Relaxed surfaces of GeLi2Cd (F-43m)

Miller indices refer to the conventional cell with roughly a = 6.4 Å. A slab's termination, or an adsorbate's site, needn't be the most stable one. Unless it was free, the lattice is the bulk crystal's, which may come from another functional.

A (111) slab (8 Cd, 8 Ge and 16 Li atoms), relaxed in r2SCAN with the first 14 atoms held:
32
Lattice="4.5537 0 0 0 7.8872 0 0 0 29.2522" pbc="T T F"
Cd 0 0 11.838
Cd 2.277 3.944 11.838
Ge 0 2.629 12.767
Ge 2.277 6.573 12.767
Li 2.277 1.315 13.697
Li 0 5.258 13.697
Li 0 0 14.626
Li 2.277 3.944 14.626
Cd 0 2.629 15.556
Cd 2.277 6.573 15.556
Ge 2.277 1.315 16.485
Ge 0 5.258 16.485
Li 0 0 17.415
Li 2.277 3.944 17.415
Li 0 2.591 7.387
Cd 2.277 1.182 8.293
Cd 0 5.288 8.329
Ge 2.277 3.853 8.789
Ge 0 0.001 9.004
Li 2.277 6.514 9.703
Li 0 2.624 10.066
Li 2.277 1.239 11.027
Li 0 5.321 11.084
Li 0 2.757 18.409
Li 2.277 6.48 18.376
Cd 2.277 1.296 19.164
Cd 0 5.336 19.548
Ge 2.277 3.873 20.201
Ge 0 0.121 20.389
Li 0 2.891 21.058
Li 2.277 6.38 21.122
Li 2.277 1.347 21.742

A (111) slab (4 Cd, 4 Ge and 8 Li atoms), relaxed in r2SCAN with the first 6 atoms held:
16
Lattice="4.5537 0 0 -2.2768 3.9436 0 0 0 28.3227" pbc="T T F"
Cd 0 0 11.838
Ge 0 2.629 12.767
Li 2.277 1.315 13.697
Li 0 0 14.626
Cd 0 2.629 15.556
Ge 2.277 1.315 16.485
Li 0 2.629 7.16
Cd 2.277 1.315 8.182
Ge 0 0 8.877
Li 0 2.629 9.95
Li 2.277 1.315 11.017
Li 0 0 17.466
Li 0 2.629 18.481
Cd 2.277 1.315 19.498
Ge 0 0 20.215
Li 0 2.629 21.229

A (110) slab (7 Cd, 7 Ge and 14 Li atoms), relaxed in r2SCAN:
28
Lattice="4.5537 0 0 0 6.4399 0 0 0 28.041" pbc="T T F"
Li 2.277 6.173 5.463
Ge 0 6.38 6.972
Li 0 3.355 7.23
Cd 2.277 1.494 7.53
Li 2.277 5.205 7.928
Li 0 1.407 9.489
Ge 2.277 3.238 9.512
Cd 0 4.945 9.555
Li 2.277 4.963 11.598
Cd 2.277 1.541 11.7
Li 0 3.19 11.735
Ge 0 0.009 11.818
Li 0 1.613 14.021
Ge 2.277 3.213 14.021
Cd 0 4.793 14.021
Li 2.277 6.399 14.021
Ge 0 0.009 16.223
Cd 2.277 1.541 16.341
Li 0 3.19 16.306
Li 2.277 4.963 16.443
Ge 2.277 3.238 18.529
Cd 0 4.945 18.486
Li 0 1.407 18.552
Li 2.277 5.205 20.113
Cd 2.277 1.494 20.511
Li 0 3.355 20.811
Ge 0 6.38 21.069
Li 2.277 6.173 22.578

A (331) slab (7 Cd, 7 Ge and 14 Li atoms), relaxed in r2SCAN with the first 10 atoms held:
28
Lattice="4.5537 0 0 2.2768 9.9245 0 0 0 24.3525" pbc="T T F"
Cd 2.277 8.88 10.514
Ge 4.554 7.313 10.884
Li 2.277 5.746 11.253
Li 4.554 4.179 11.622
Cd 2.277 2.612 11.992
Ge 4.554 1.045 12.361
Li 4.554 9.402 12.73
Li 2.277 7.835 13.1
Cd 4.554 6.268 13.469
Ge 2.277 4.701 13.838
Li 4.554 3.012 7.393
Cd 2.277 1.334 7.837
Ge 2.277 9.822 7.866
Li 4.554 8.491 8.139
Li 2.277 6.85 8.455
Cd 4.554 5.29 9.056
Ge 2.277 3.758 9.188
Li 4.554 2.003 9.826
Li 2.277 0.392 10.342
Li 4.554 2.979 14.229
Li 2.277 1.314 14.514
Cd 2.277 9.872 15.168
Ge 4.554 8.311 15.296
Li 2.277 6.99 15.718
Li 4.554 5.016 16.008
Cd 2.277 3.323 16.295
Ge 4.554 2.107 16.927
Li 2.277 0.524 17.272

A (100) slab (10 Cd, 10 Ge and 20 Li atoms), relaxed in r2SCAN:
40
Lattice="6.4399 0 0 0 6.4399 0 0 0 30.4797" pbc="T T F"
Li 1.607 1.486 7.43
Li 4.469 0.828 7.595
Cd 1.98 5.035 7.771
Ge 3.284 2.985 8.661
Ge 0.067 0.051 8.858
Li 6.255 3.087 8.896
Cd 4.622 4.926 10.1
Li 4.681 1.483 10.38
Cd 1.683 1.551 10.467
Li 1.618 4.784 10.488
Ge 6.315 3.21 11.908
Li 6.288 6.311 11.892
Li 3.39 3.257 12.024
Ge 3.28 6.365 12.096
Li 1.549 1.598 13.494
Cd 1.531 4.743 13.536
Cd 4.902 1.575 13.675
Li 4.901 4.768 13.727
Li 3.105 6.376 15.095
Ge 3.156 3.172 15.188
Ge 0.094 6.389 15.272
Li 0.144 3.161 15.366
Li 4.791 1.547 16.729
Cd 4.787 4.796 16.787
Cd 1.718 1.524 16.922
Li 1.702 4.817 16.971
Li 6.298 0.041 18.44
Ge 6.408 3.143 18.364
Li 3.408 3.083 18.569
Ge 3.376 6.433 18.552
Li 1.632 1.566 19.972
Cd 1.568 4.768 19.99
Li 5.007 4.704 20.08
Cd 5.071 1.708 20.368
Ge 3.183 3.271 21.604
Li 3.428 6.308 21.561
Ge 6.409 6.204 21.798
Cd 1.267 1.818 22.69
Li 5.219 4.054 22.867
Li 1.642 4.705 23.031
